Relaxed structures: Fm-3m Ag(100) on P4/mmm MnAl(101)

3 cells of Ag(100) on 1 of MnAl(101), with [011] along [010]; the film is strained by +3.7% and −3.3% in the plane and −0.2% along its normal. The learned potential PET-MAD placed the film on the substrate, for up to three pairs of terminations. DFT then relaxed up to 6 Å on each side of the interface, with the rest of the substrate held and the rest of the film rigid, and the same atoms of each slab alone.

The interface (Ag18Al12Mn12), relaxed in r2SCAN+rVV10:
42
Lattice="2.7903 0 0 0 8.9842 0 0 0 38.4" pbc="T T F"
Mn 0 0.318 7.487
Al 1.395 2.564 7.487
Mn 0 4.81 7.487
Al 1.395 7.056 7.487
Mn 0 2.051 9.674
Al 1.395 4.297 9.674
Mn 0 6.543 9.674
Al 1.395 8.789 9.674
Al 1.395 1.538 11.86
Mn 0 3.784 11.86
Al 1.395 6.03 11.86
Mn 0 8.276 11.86
Mn 0 5.503 14.048
Al 1.393 7.749 14.044
Mn 0 1.009 14.051
Al 1.396 3.25 14.07
Al 1.398 0.495 16.23
Al 1.397 4.987 16.237
Mn 2.784 7.236 16.207
Mn 0.007 2.73 16.273
Al 1.347 6.706 18.355
Mn 0.022 8.929 18.43
Al 1.405 2.222 18.499
Mn 0.019 4.476 18.454
Ag 2.265 6.698 20.74
Ag 1.582 0.679 20.756
Ag 1.584 3.737 20.774
Ag 0.274 2.206 22.81
Ag 0.445 5.195 22.867
Ag 0.446 8.208 22.861
Ag 1.776 0.725 24.884
Ag 1.776 3.694 24.885
Ag 1.817 6.702 24.885
Ag 0.395 2.21 26.925
Ag 0.395 5.205 26.925
Ag 0.395 8.2 26.925
Ag 1.784 0.711 28.967
Ag 1.784 3.706 28.967
Ag 1.784 6.7 28.967
Ag 0.389 2.209 30.966
Ag 0.389 5.204 30.966
Ag 0.389 8.199 30.966

The strained slab of Fm-3m Ag(100) alone (Ag18), relaxed in r2SCAN+rVV10:
18
Lattice="2.7903 0 0 0 8.9842 0 0 0 24" pbc="T T F"
Ag 1.788 0.733 6.951
Ag 1.788 3.728 6.951
Ag 1.788 6.723 6.951
Ag 0.393 2.23 8.932
Ag 0.393 5.225 8.932
Ag 0.393 8.22 8.932
Ag 1.789 0.733 10.963
Ag 1.789 3.728 10.963
Ag 1.789 6.722 10.963
Ag 0.395 2.23 13.018
Ag 0.395 5.225 13.018
Ag 0.395 8.219 13.018
Ag 1.785 0.731 15.06
Ag 1.785 3.726 15.06
Ag 1.785 6.72 15.06
Ag 0.389 2.229 17.059
Ag 0.389 5.224 17.059
Ag 0.389 8.219 17.059
